Relaxed structures from a DFT study of F on O's site next to N on O's site in Y2O3 (Ia-3)

They can include metastable forms and reference structures, such as a clean host or a free molecule. Learned potentials proposed many of the starting structures, and made any amorphous part.

A periodic cell (FNO94Y64, charge +3, net moment 1 μB), relaxed in HSE06:
160
Lattice="0 -10.5872 -10.5872 10.5872 0 10.5872 -10.5872 -10.5872 0" pbc="T T T"
O -1.641 -11.86 -9.411
O -6.584 -17.025 -8.957
Y -7.955 -18.543 -7.94
Y -2.593 -13.152 -7.858
Y -0.34 -10.561 -7.945
Y -5.019 -15.963 -7.834
O 1.265 -9.431 -6.898
O -6.576 -14.711 -6.826
O -4.045 -11.728 -6.797
O -6.457 -19.566 -6.565
O -4.156 -17.491 -6.556
O -1.177 -12.183 -6.559
O -3.686 -14.624 -6.489
O -8.989 -17.151 -6.447
O -1.609 -9.315 -6.448
Y -5.206 -13.309 -5.58
Y 0.001 -7.946 -5.632
Y -2.634 -16.237 -5.273
Y -7.947 -15.563 -5.252
Y 2.648 -10.247 -5.304
Y -2.638 -10.9 -5.24
Y -5.299 -18.542 -4.937
Y -0.011 -13.248 -4.949
O 1.586 -11.862 -4.151
O -3.682 -19.91 -4.143
O -6.892 -17.156 -4.125
O -1.626 -14.608 -4.135
O -3.702 -9.314 -4.115
O -1.159 -17.486 -4.031
O -6.433 -14.279 -4.009
O -4.137 -12.2 -3.993
O 1.159 -8.983 -4.022
O -1.16 -6.901 -4.026
O -4.023 -17.043 -3.691
O -9.307 -14.711 -3.699
O 1.257 -14.724 -3.706
O -1.274 -11.749 -3.686
O 4.024 -9.437 -3.687
Y 2.596 -13.247 -2.694
Y 0.321 -10.583 -2.68
Y 5.664 -10.559 -2.684
Y -2.646 -7.956 -2.661
Y 2.653 -7.931 -2.665
Y -0.306 -5.304 -2.689
Y -2.641 -18.523 -2.647
Y -5.627 -15.888 -2.621
Y -0.353 -15.885 -2.645
Y -7.929 -13.234 -2.627
Y -2.644 -13.231 -2.616
Y -4.956 -10.584 -2.611
O -1.268 -20.023 -1.61
O 1.266 -17.032 -1.602
O -4.018 -14.721 -1.596
O -6.57 -11.746 -1.597
O 4.003 -11.719 -1.577
O -1.27 -9.427 -1.605
O 1.278 -6.46 -1.608
O -1.144 -14.277 -1.264
O -9.443 -12.193 -1.275
O 1.143 -12.174 -1.283
O -4.129 -8.96 -1.255
O 6.461 -8.991 -1.27
O 4.133 -6.915 -1.261
O -1.131 -3.716 -1.297
O -1.606 -17.153 -1.165
O 3.66 -14.613 -1.206
O 6.924 -11.859 -1.213
O 1.601 -9.314 -1.161
O -1.577 -6.584 -1.169
O -6.9 -14.617 -1.145
O -3.69 -11.847 -1.134
Y 5.282 -13.227 -0.622
Y -0.005 -18.526 -0.349
Y -5.295 -13.235 -0.33
Y 0.009 -7.949 -0.35
Y 2.575 -10.868 -0.093
Y -2.539 -5.038 -0.1
Y 2.638 -16.239 -0.011
Y -2.648 -15.541 0.002
Y -7.942 -10.928 0.005
Y -2.642 -10.233 0.006
Y 7.955 -10.24 -0.02
Y 2.642 -5.644 0.003
Y -0.006 -13.243 0.331
Y 5.303 -7.943 0.333
Y -0.012 -2.635 0.338
Y -5.299 -7.922 0.352
O -6.891 -9.302 1.148
O 6.891 -6.575 1.149
O 1.622 -14.619 1.169
O -1.545 -11.847 1.155
O 3.747 -9.463 1.185
O -3.74 -6.398 1.19
O 1.548 -4.033 1.152
O 1.15 -17.483 1.266
O -4.128 -14.281 1.275
O -6.464 -12.186 1.273
O -1.151 -8.968 1.272
O 9.428 -8.986 1.263
O 1.16 -6.919 1.272
O -1.255 -14.722 1.598
O 5.782 -13.615 1.563
N 4.755 -12.715 1.578
O 1.424 -11.76 1.618
O -4.018 -9.374 1.604
O 6.586 -9.431 1.621
O 4.018 -6.506 1.605
O -1.406 -4.122 1.595
O 1.249 -1.16 1.596
Y 0.32 -15.923 2.645
Y -2.641 -13.24 2.641
Y -5.637 -10.581 2.642
Y -0.325 -10.585 2.647
Y 2.635 -7.953 2.642
Y -2.635 -7.931 2.645
Y 7.96 -7.92 2.646
Y 0.327 -5.294 2.64
Y 5.634 -5.3 2.643
Y 2.636 -2.642 2.64
Y 2.566 -13.38 2.656
Y 5.076 -10.48 2.703
O -4.013 -11.742 3.674
O 1.279 -9.434 3.706
O 9.312 -6.454 3.691
O -1.277 -6.447 3.691
O 4.012 -4.14 3.675
O 1.166 -14.282 4.012
O -1.134 -12.184 4.012
O 4.147 -9.043 4.049
O 6.445 -6.914 4.022
O 1.131 -3.7 4.011
O -1.601 -9.312 4.107
O 1.605 -6.573 4.106
O 6.899 -4.029 4.124
O 3.687 -1.27 4.125
F 3.656 -11.868 4.187
Y -0.015 -7.926 4.937
Y 5.293 -2.648 4.931
Y -2.642 -10.934 5.271
Y 7.936 -5.638 5.288
Y 2.642 -4.952 5.271
Y 2.587 -10.153 5.379
Y 0.007 -13.221 5.634
Y 5.3 -7.932 5.656
O 1.643 -11.848 6.424
O 3.684 -6.563 6.45
O 9.002 -4.024 6.431
O 1.154 -8.965 6.569
O 4.133 -3.683 6.563
O 6.463 -1.619 6.559
O -1.253 -11.753 6.886
O 4.015 -9.413 6.919
O 6.564 -6.448 6.904
Y 4.93 -5.322 7.912
Y 7.989 -2.644 7.898
Y 0.343 -10.586 7.957
Y 2.641 -7.927 7.968
O 6.588 -4.173 9.049
O 4.128 -6.887 9.326
O 1.599 -9.314 9.427

A periodic cell (FNO94Y64, charge +1, net moment 1 μB), relaxed in HSE06:
160
Lattice="0 -10.5872 -10.5872 10.5872 0 10.5872 -10.5872 -10.5872 0" pbc="T T T"
O -1.614 -11.854 -9.429
O -4.148 -14.268 -9.326
O -6.57 -17.029 -8.973
Y -4.952 -15.88 -7.955
Y -2.652 -13.224 -7.962
Y -7.944 -18.533 -7.937
Y -0.348 -10.585 -7.94
O -6.559 -14.667 -6.888
O -4.077 -11.758 -6.859
O 1.266 -9.43 -6.893
O -6.455 -19.57 -6.563
O -4.14 -17.476 -6.567
O -1.181 -12.19 -6.567
O -1.612 -9.316 -6.451
O -8.984 -17.151 -6.448
O -3.677 -14.617 -6.449
Y -5.208 -13.31 -5.602
Y 0.001 -7.947 -5.63
Y -2.64 -16.238 -5.289
Y -7.943 -15.539 -5.285
Y -2.642 -10.93 -5.28
Y 2.648 -10.244 -5.293
Y -5.294 -18.528 -4.951
Y -0.006 -13.235 -4.952
O -3.686 -19.903 -4.139
O -6.899 -17.149 -4.133
O -1.613 -14.61 -4.133
O 1.6 -11.859 -4.135
O -3.696 -9.323 -4.127
O -1.159 -17.485 -4.026
O -6.442 -14.276 -4.025
O -4.131 -12.202 -4.012
O 1.159 -8.983 -4.015
O -1.16 -6.901 -4.02
O -4.024 -17.038 -3.69
O -9.309 -14.717 -3.69
O 1.265 -14.721 -3.691
O -1.271 -11.742 -3.688
O 4.025 -9.429 -3.688
Y 2.641 -13.239 -2.651
Y 5.648 -10.585 -2.656
Y 2.651 -7.941 -2.651
Y -2.648 -18.525 -2.649
Y -5.637 -15.884 -2.64
Y -0.348 -15.879 -2.647
Y -7.936 -13.233 -2.64
Y -2.64 -13.232 -2.633
Y -4.946 -10.586 -2.631
Y 0.346 -10.59 -2.649
Y -2.644 -7.941 -2.642
Y -0.34 -5.297 -2.647
O -1.268 -20.016 -1.609
O 1.269 -17.031 -1.598
O -4.023 -14.72 -1.604
O -6.565 -11.745 -1.604
O 4.027 -11.745 -1.592
O -1.265 -9.429 -1.602
O 1.272 -6.46 -1.604
O -1.155 -14.273 -1.269
O -9.431 -12.191 -1.278
O 1.163 -12.186 -1.263
O -4.134 -8.98 -1.264
O 6.456 -8.981 -1.272
O 4.136 -6.896 -1.27
O -1.152 -3.692 -1.273
O -1.606 -17.149 -1.161
O -6.9 -14.611 -1.16
O 3.687 -14.621 -1.177
O -3.689 -11.854 -1.152
O 6.924 -11.854 -1.19
O -1.601 -6.565 -1.155
O 1.619 -9.33 -1.144
Y 5.323 -13.247 -0.408
Y -0.002 -18.524 -0.345
Y -5.295 -13.233 -0.342
Y -0.001 -7.941 -0.345
Y 2.652 -16.229 -0.004
Y -2.649 -15.533 -0.001
Y -7.941 -10.931 0.004
Y 2.648 -10.918 -0.018
Y -2.646 -10.237 0.004
Y 7.947 -10.241 -0.016
Y 2.644 -5.639 0
Y -2.642 -4.95 -0.007
Y -0.017 -13.229 0.336
Y 5.301 -7.92 0.33
Y -0.001 -2.646 0.345
Y -5.293 -7.942 0.351
O 1.59 -14.62 1.159
O -1.594 -11.855 1.158
O -6.9 -9.314 1.158
O 3.714 -9.328 1.165
O -3.694 -6.555 1.16
O 6.899 -6.557 1.156
O 1.598 -4.025 1.156
O 1.155 -17.484 1.272
O -4.136 -14.275 1.272
O -6.457 -12.19 1.27
O -1.157 -8.981 1.273
O 9.433 -8.982 1.268
O 1.162 -6.905 1.273
N 4.232 -12.217 1.364
O -1.27 -14.724 1.602
O 1.297 -11.752 1.616
O -4.024 -9.425 1.606
O 6.589 -9.402 1.6
O 4.022 -6.462 1.606
O -1.28 -4.127 1.608
O 1.264 -1.159 1.602
Y 0.326 -15.905 2.65
Y 2.574 -13.317 2.598
Y -2.648 -13.237 2.648
Y -5.641 -10.588 2.648
Y -0.349 -10.585 2.649
Y 5.045 -10.482 2.644
Y -2.653 -7.939 2.644
Y 2.641 -7.938 2.643
Y 7.962 -7.92 2.643
Y 0.345 -5.288 2.644
Y 5.638 -5.293 2.649
Y 2.645 -2.645 2.646
O -4.021 -11.747 3.685
O 1.267 -9.429 3.703
O -1.27 -6.452 3.687
O 9.316 -6.453 3.698
O 4.02 -4.137 3.685
O 1.149 -14.291 4.026
O -1.152 -12.192 4.021
O 6.445 -6.913 4.02
O 1.153 -3.689 4.021
O -1.606 -9.315 4.129
O 4.115 -9.023 4.054
O 1.606 -6.567 4.13
O 6.899 -4.029 4.135
O 3.688 -1.27 4.134
F 3.657 -11.871 4.244
Y -0.019 -7.924 4.937
Y 5.293 -2.647 4.944
Y -2.647 -10.934 5.288
Y 7.938 -5.642 5.299
Y 2.644 -4.945 5.291
Y 2.585 -10.146 5.369
Y -0.002 -13.233 5.64
Y 5.299 -7.936 5.653
O 1.632 -11.844 6.426
O 8.994 -4.028 6.443
O 3.685 -6.565 6.453
O 1.152 -8.963 6.573
O 4.133 -3.687 6.56
O 6.457 -1.606 6.556
O -1.257 -11.746 6.891
O 4.014 -9.416 6.921
O 6.562 -6.461 6.896
Y 4.945 -5.295 7.931
Y 7.954 -2.65 7.925
Y 0.339 -10.588 7.955
Y 2.649 -7.92 7.969
O 6.582 -4.151 8.96
O 4.135 -6.896 9.325
O 1.601 -9.314 9.43

A periodic cell (FNO94Y64), relaxed in HSE06:
160
Lattice="0 -10.5872 -10.5872 10.5872 0 10.5872 -10.5872 -10.5872 0" pbc="T T T"
O -1.591 -11.848 -9.448
O -4.139 -14.294 -9.329
O -6.565 -17.033 -8.977
Y -7.941 -18.528 -7.936
Y -4.936 -15.882 -7.947
Y -2.675 -13.184 -7.928
Y -0.348 -10.587 -7.939
O -6.552 -14.674 -6.911
N -4.073 -11.752 -6.876
O 1.274 -9.424 -6.9
O -6.454 -19.57 -6.564
O -4.133 -17.499 -6.566
O -1.122 -12.187 -6.567
O -8.984 -17.141 -6.457
O -1.595 -9.3 -6.456
O -3.666 -14.656 -6.45
Y -5.168 -13.273 -5.636
Y -0.001 -7.941 -5.639
Y -2.637 -16.245 -5.291
Y -7.929 -15.517 -5.301
Y -2.673 -10.931 -5.321
Y 2.645 -10.241 -5.294
Y -5.295 -18.528 -4.949
Y -0.005 -13.231 -4.946
O -3.688 -19.907 -4.14
O -6.9 -17.145 -4.148
O -1.606 -14.622 -4.13
O 1.613 -11.859 -4.131
O -3.701 -9.315 -4.115
O -1.151 -17.495 -4.023
O -6.463 -14.272 -4.024
O -4.134 -12.219 -3.968
O 1.157 -8.981 -4.027
O -1.163 -6.896 -4.026
O -4.024 -17.041 -3.69
O -9.319 -14.713 -3.704
O 1.273 -14.727 -3.682
O -1.258 -11.766 -3.673
O 4.022 -9.427 -3.689
Y -2.649 -18.529 -2.65
Y -5.642 -15.872 -2.654
Y 0.342 -10.59 -2.652
Y 2.642 -7.935 -2.654
Y -0.348 -5.291 -2.652
Y -0.347 -15.882 -2.648
Y -7.933 -13.234 -2.649
Y -2.635 -13.229 -2.638
Y 2.645 -13.234 -2.642
Y -4.94 -10.594 -2.636
Y 5.637 -10.587 -2.648
Y -2.648 -7.942 -2.646
O -1.267 -20.019 -1.611
O 1.272 -17.042 -1.602
O -4.025 -14.727 -1.598
O -6.565 -11.745 -1.601
O 4.023 -11.744 -1.595
O -1.272 -9.427 -1.604
O 1.268 -6.446 -1.61
O -1.153 -14.286 -1.264
O -9.431 -12.191 -1.279
O 1.156 -12.19 -1.264
O -4.134 -8.98 -1.26
O 6.452 -8.978 -1.286
O 4.13 -6.885 -1.285
O -1.157 -3.685 -1.28
O -1.606 -17.154 -1.16
O -6.902 -14.606 -1.162
O 6.896 -11.855 -1.159
O 1.601 -9.314 -1.165
O -1.604 -6.561 -1.163
O 3.689 -14.612 -1.147
O -3.686 -11.856 -1.139
Y -0.001 -7.938 -0.351
Y -0.005 -18.528 -0.346
Y -5.293 -13.235 -0.345
Y 5.299 -13.235 -0.339
Y 2.652 -16.242 -0.008
Y -2.651 -15.536 0
Y -7.941 -10.936 0.004
Y 2.647 -10.922 0
Y -2.646 -10.236 0.002
Y 7.945 -10.24 -0.007
Y 2.644 -5.637 -0.004
Y -2.64 -4.942 0.005
Y -0.02 -13.228 0.336
Y 5.292 -7.919 0.322
Y -5.289 -7.943 0.354
Y -0.005 -2.65 0.35
O 1.595 -14.622 1.138
O 3.683 -9.289 1.122
O -1.604 -11.856 1.16
O -6.899 -9.315 1.158
O -3.685 -6.569 1.159
O 6.898 -6.553 1.16
O 1.614 -4.023 1.16
O 1.156 -17.485 1.269
O -4.136 -14.273 1.273
O -6.452 -12.192 1.272
O 4.119 -12.189 1.292
O -1.153 -8.985 1.271
O 9.423 -8.975 1.265
O 1.162 -6.902 1.267
O -1.271 -14.719 1.605
O 1.273 -11.76 1.615
O -4.024 -9.43 1.609
O 6.557 -9.389 1.557
O 4.023 -6.447 1.604
O -1.256 -4.147 1.585
O 1.274 -1.159 1.604
Y 2.62 -13.315 2.55
Y 0.33 -15.897 2.648
Y -2.652 -13.236 2.648
Y -5.642 -10.589 2.648
Y -0.35 -10.592 2.648
Y 5.037 -10.562 2.606
Y -2.647 -7.944 2.644
Y 2.653 -7.946 2.632
Y 7.94 -7.943 2.646
Y 0.347 -5.288 2.64
Y 5.639 -5.293 2.647
Y 2.644 -2.647 2.651
O -4.024 -11.747 3.689
O 1.264 -9.429 3.695
O -1.264 -6.461 3.687
O 9.309 -6.447 3.687
O 4.025 -4.135 3.693
O 1.167 -14.268 3.999
O -1.161 -12.194 4.022
O 4.117 -9.041 4.032
O 6.441 -6.909 4.022
O 1.164 -3.699 4.027
O -1.605 -9.321 4.133
O 1.613 -6.573 4.133
O 6.897 -4.026 4.136
O 3.69 -1.27 4.137
F 3.566 -11.883 4.164
Y -0.011 -7.928 4.933
Y 5.291 -2.648 4.948
Y -2.649 -10.936 5.293
Y 2.591 -10.155 5.35
Y 7.934 -5.643 5.295
Y 2.646 -4.951 5.294
Y 0 -13.233 5.632
Y 5.299 -7.958 5.639
O 1.627 -11.843 6.425
O 8.982 -4.021 6.442
O 3.69 -6.573 6.454
O 1.159 -8.969 6.567
O 4.136 -3.69 6.568
O 6.454 -1.604 6.563
O -1.26 -11.747 6.894
O 4.012 -9.428 6.913
O 6.559 -6.455 6.896
Y 4.951 -5.291 7.938
Y 7.94 -2.647 7.94
Y 0.342 -10.593 7.953
Y 2.655 -7.928 7.961
O 6.562 -4.128 8.976
O 4.138 -6.898 9.322
O 1.602 -9.317 9.43

A periodic cell (FNO94Y64, charge +3, net moment 1 μB), relaxed in DD-r2SCAN (26.7% exact exchange):
160
Lattice="0 -10.5661 -10.5661 10.5661 0 10.5661 -10.5661 -10.5661 0" pbc="T T T"
O -1.639 -11.836 -9.388
O -6.572 -16.987 -8.936
Y -7.939 -18.504 -7.92
Y -0.339 -10.541 -7.925
Y -5.011 -15.919 -7.819
Y -2.594 -13.128 -7.84
O 1.262 -9.41 -6.881
O -6.565 -14.676 -6.807
O -4.039 -11.704 -6.782
O -6.444 -19.525 -6.548
O -4.147 -17.451 -6.541
O -3.679 -14.591 -6.469
O -1.176 -12.157 -6.542
O -8.97 -17.115 -6.43
O -1.607 -9.296 -6.431
Y -5.2 -13.277 -5.563
Y 0 -7.929 -5.616
Y -2.63 -16.201 -5.26
Y 2.642 -10.227 -5.29
Y -7.932 -15.533 -5.236
Y -2.632 -10.876 -5.226
Y -5.288 -18.503 -4.927
Y -0.011 -13.219 -4.938
O -3.674 -19.868 -4.132
O -6.877 -17.12 -4.112
O -1.623 -14.577 -4.122
O 1.584 -11.836 -4.138
O -3.695 -9.294 -4.103
O -1.157 -17.45 -4.019
O -6.422 -14.249 -3.997
O -4.13 -12.173 -3.982
O 1.157 -8.963 -4.011
O -1.158 -6.887 -4.014
O -4.015 -17.008 -3.679
O -9.289 -14.681 -3.685
O 1.255 -14.693 -3.694
O -1.271 -11.724 -3.674
O 4.016 -9.417 -3.675
Y 2.593 -13.218 -2.684
Y 0.319 -10.56 -2.67
Y 5.651 -10.537 -2.674
Y -2.64 -7.939 -2.651
Y 2.648 -7.915 -2.655
Y -0.305 -5.293 -2.679
Y -2.636 -18.485 -2.639
Y -5.614 -15.855 -2.612
Y -0.35 -15.851 -2.637
Y -7.915 -13.208 -2.617
Y -2.638 -13.202 -2.607
Y -4.948 -10.56 -2.602
O -1.264 -19.982 -1.605
O 1.263 -16.996 -1.596
O -4.01 -14.69 -1.589
O -6.557 -11.722 -1.59
O 3.998 -11.696 -1.567
O -1.267 -9.407 -1.598
O 1.275 -6.446 -1.601
O -1.141 -14.247 -1.257
O -9.425 -12.167 -1.269
O 1.143 -12.148 -1.275
O 6.448 -8.973 -1.264
O 4.124 -6.901 -1.254
O -1.13 -3.707 -1.289
O -1.603 -17.118 -1.159
O 3.654 -14.582 -1.197
O 6.912 -11.836 -1.205
O 1.599 -9.293 -1.156
O -4.121 -8.939 -1.248
O -1.575 -6.569 -1.163
O -6.886 -14.587 -1.139
O -3.682 -11.822 -1.128
Y 5.277 -13.202 -0.615
Y -0.005 -18.488 -0.344
Y -5.284 -13.207 -0.324
Y 0.009 -7.931 -0.344
Y 2.571 -10.843 -0.088
Y -2.537 -5.026 -0.094
Y 2.633 -16.203 -0.007
Y -2.642 -15.51 0.006
Y -7.927 -10.903 0.008
Y -2.637 -10.213 0.011
Y 7.94 -10.22 -0.016
Y 2.637 -5.63 0.007
Y -0.004 -13.216 0.333
Y 5.293 -7.927 0.334
Y -0.012 -2.628 0.339
Y -5.289 -7.904 0.354
O -6.878 -9.282 1.149
O 1.621 -14.586 1.173
O -1.542 -11.822 1.156
O 3.74 -9.444 1.187
O 6.878 -6.561 1.15
O -3.732 -6.386 1.19
O 1.546 -4.024 1.153
O 1.148 -17.447 1.267
O -4.119 -14.251 1.276
O -6.451 -12.161 1.274
O 9.41 -8.967 1.264
O -1.149 -8.948 1.274
O 1.159 -6.904 1.274
O -1.252 -14.691 1.599
O 5.777 -13.615 1.564
N 4.758 -12.704 1.591
O 1.422 -11.733 1.621
O -4.011 -9.355 1.606
O 6.573 -9.413 1.621
O 4.011 -6.493 1.606
O -1.402 -4.113 1.597
O 1.246 -1.157 1.597
Y 0.319 -15.888 2.644
Y -2.635 -13.212 2.64
Y -5.624 -10.558 2.641
Y -0.323 -10.562 2.645
Y -2.632 -7.911 2.644
Y 2.631 -7.937 2.64
Y 7.945 -7.904 2.643
Y 0.324 -5.282 2.639
Y 5.621 -5.288 2.641
Y 2.631 -2.636 2.639
Y 2.562 -13.348 2.662
Y 5.066 -10.461 2.703
O -4.005 -11.718 3.671
O 1.278 -9.416 3.702
O -1.275 -6.432 3.687
O 9.294 -6.441 3.687
O 4.004 -4.131 3.671
O 1.164 -14.253 4.01
O -1.131 -12.159 4.007
O 4.138 -9.025 4.045
O 6.432 -6.901 4.017
O 1.129 -3.69 4.007
O -1.598 -9.293 4.102
O 1.603 -6.559 4.102
O 6.886 -4.02 4.12
O 3.68 -1.266 4.12
F 3.651 -11.84 4.174
Y -0.014 -7.91 4.933
Y 5.282 -2.642 4.926
Y -2.636 -10.908 5.264
Y 7.92 -5.625 5.28
Y 2.636 -4.942 5.265
Y 2.585 -10.135 5.369
Y 0.007 -13.195 5.625
Y 5.29 -7.915 5.647
O 1.643 -11.826 6.412
O 3.676 -6.55 6.44
O 8.984 -4.016 6.423
O 1.153 -8.947 6.558
O 4.125 -3.674 6.555
O 6.449 -1.615 6.551
O -1.249 -11.728 6.875
O 4.007 -9.394 6.908
O 6.551 -6.435 6.894
Y 0.341 -10.564 7.942
Y 4.922 -5.311 7.9
Y 7.974 -2.638 7.885
Y 2.636 -7.91 7.955
O 6.576 -4.164 9.03
O 4.12 -6.872 9.31
O 1.596 -9.295 9.411

A periodic cell (FNO94Y64, charge +1, net moment 1 μB), relaxed in DD-r2SCAN (26.7% exact exchange):
160
Lattice="0 -10.5661 -10.5661 10.5661 0 10.5661 -10.5661 -10.5661 0" pbc="T T T"
O -1.611 -11.83 -9.41
O -4.14 -14.239 -9.308
O -6.557 -16.995 -8.954
Y -7.929 -18.496 -7.922
Y -4.944 -15.847 -7.938
Y -2.648 -13.198 -7.945
Y -0.346 -10.565 -7.924
O -6.547 -14.634 -6.874
O 1.263 -9.412 -6.879
O -4.069 -11.734 -6.845
O -6.442 -19.53 -6.55
O -4.133 -17.44 -6.554
O -1.18 -12.167 -6.553
O -8.966 -17.117 -6.435
O -3.671 -14.587 -6.437
O -1.61 -9.298 -6.438
Y -5.2 -13.28 -5.589
Y 0.001 -7.931 -5.617
Y -2.636 -16.203 -5.279
Y -7.927 -15.511 -5.274
Y -2.637 -10.906 -5.269
Y 2.643 -10.226 -5.282
Y -5.284 -18.491 -4.943
Y -0.006 -13.209 -4.944
O -3.678 -19.863 -4.132
O -6.885 -17.114 -4.125
O -1.611 -14.58 -4.125
O 1.597 -11.836 -4.127
O -3.689 -9.305 -4.118
O -1.156 -17.45 -4.018
O -6.43 -14.247 -4.018
O -4.124 -12.177 -4.003
O 1.157 -8.965 -4.007
O -1.158 -6.888 -4.011
O -4.016 -17.004 -3.682
O -9.291 -14.689 -3.682
O 1.262 -14.691 -3.684
O -1.268 -11.719 -3.679
O 4.017 -9.41 -3.681
Y 5.635 -10.564 -2.652
Y -2.642 -18.488 -2.644
Y -5.624 -15.852 -2.634
Y -0.346 -15.847 -2.642
Y -7.92 -13.208 -2.634
Y -2.635 -13.205 -2.628
Y 2.637 -13.212 -2.647
Y -4.938 -10.564 -2.625
Y 0.344 -10.569 -2.642
Y -2.639 -7.925 -2.636
Y 2.646 -7.926 -2.644
Y -0.338 -5.287 -2.641
O -1.265 -19.976 -1.607
O 1.266 -16.997 -1.595
O -4.015 -14.691 -1.601
O -6.552 -11.722 -1.601
O 4.02 -11.722 -1.592
O -1.262 -9.411 -1.599
O 1.27 -6.447 -1.601
O -1.153 -14.245 -1.266
O -9.413 -12.167 -1.276
O 1.162 -12.163 -1.259
O -4.126 -8.962 -1.261
O 6.442 -8.964 -1.27
O 4.128 -6.883 -1.267
O -1.149 -3.685 -1.27
O -1.604 -17.115 -1.158
O -6.886 -14.582 -1.158
O 3.68 -14.593 -1.175
O 6.911 -11.831 -1.188
O -1.598 -6.553 -1.152
O -3.681 -11.83 -1.149
O 1.617 -9.311 -1.141
Y 5.314 -13.222 -0.409
Y -0.002 -18.487 -0.343
Y -5.284 -13.207 -0.339
Y -0.001 -7.926 -0.342
Y 2.646 -16.194 -0.003
Y -2.644 -15.503 -0.001
Y -7.925 -10.908 0.004
Y 2.645 -10.896 -0.016
Y -2.641 -10.219 0.005
Y 7.931 -10.223 -0.016
Y 2.638 -5.626 0
Y -2.636 -4.942 -0.006
Y -0.016 -13.203 0.334
Y -5.283 -7.925 0.349
Y 5.291 -7.905 0.328
Y -0.001 -2.641 0.342
O 1.587 -14.59 1.158
O -1.592 -11.831 1.156
O -6.887 -9.295 1.156
O 3.706 -9.309 1.165
O -3.687 -6.542 1.158
O 6.886 -6.544 1.153
O 1.595 -4.017 1.153
O 1.153 -17.45 1.269
O -4.127 -14.246 1.269
O -6.444 -12.166 1.267
O -1.155 -8.962 1.27
O 9.415 -8.964 1.265
O 1.16 -6.892 1.27
N 4.223 -12.193 1.36
O -1.267 -14.695 1.6
O 1.294 -11.728 1.613
O -4.016 -9.406 1.604
O 6.576 -9.383 1.598
O 4.015 -6.449 1.603
O -1.277 -4.118 1.605
O 1.261 -1.156 1.599
Y 0.324 -15.873 2.644
Y 2.568 -13.287 2.599
Y -2.643 -13.211 2.643
Y -5.628 -10.567 2.642
Y -0.347 -10.564 2.643
Y 5.035 -10.461 2.643
Y -2.648 -7.922 2.639
Y 2.635 -7.922 2.638
Y 7.946 -7.905 2.637
Y 0.342 -5.278 2.638
Y 5.625 -5.282 2.643
Y 2.64 -2.64 2.641
O -4.013 -11.724 3.677
O 1.266 -9.412 3.695
O -1.268 -6.439 3.679
O 9.297 -6.441 3.691
O 4.012 -4.129 3.678
O 1.146 -14.262 4.019
O -1.149 -12.169 4.013
O 4.106 -9.005 4.048
O 6.432 -6.901 4.012
O 1.151 -3.682 4.013
O -1.602 -9.297 4.121
O 1.603 -6.555 4.122
O 6.885 -4.022 4.126
O 3.68 -1.268 4.126
F 3.654 -11.844 4.227
Y -0.018 -7.909 4.929
Y 5.282 -2.642 4.935
Y -2.642 -10.91 5.278
Y 7.922 -5.63 5.288
Y 2.639 -4.937 5.28
Y 2.582 -10.13 5.356
Y -0.003 -13.208 5.628
Y 5.288 -7.92 5.641
O 1.631 -11.823 6.411
O 3.677 -6.553 6.44
O 8.976 -4.021 6.43
O 4.125 -3.68 6.547
O 6.445 -1.604 6.543
O 1.15 -8.946 6.56
O -1.253 -11.723 6.877
O 4.006 -9.399 6.907
O 6.548 -6.448 6.882
Y 0.337 -10.567 7.938
Y 4.937 -5.286 7.915
Y 7.939 -2.645 7.908
Y 2.643 -7.905 7.953
O 6.57 -4.144 8.94
O 4.127 -6.882 9.306
O 1.598 -9.296 9.411
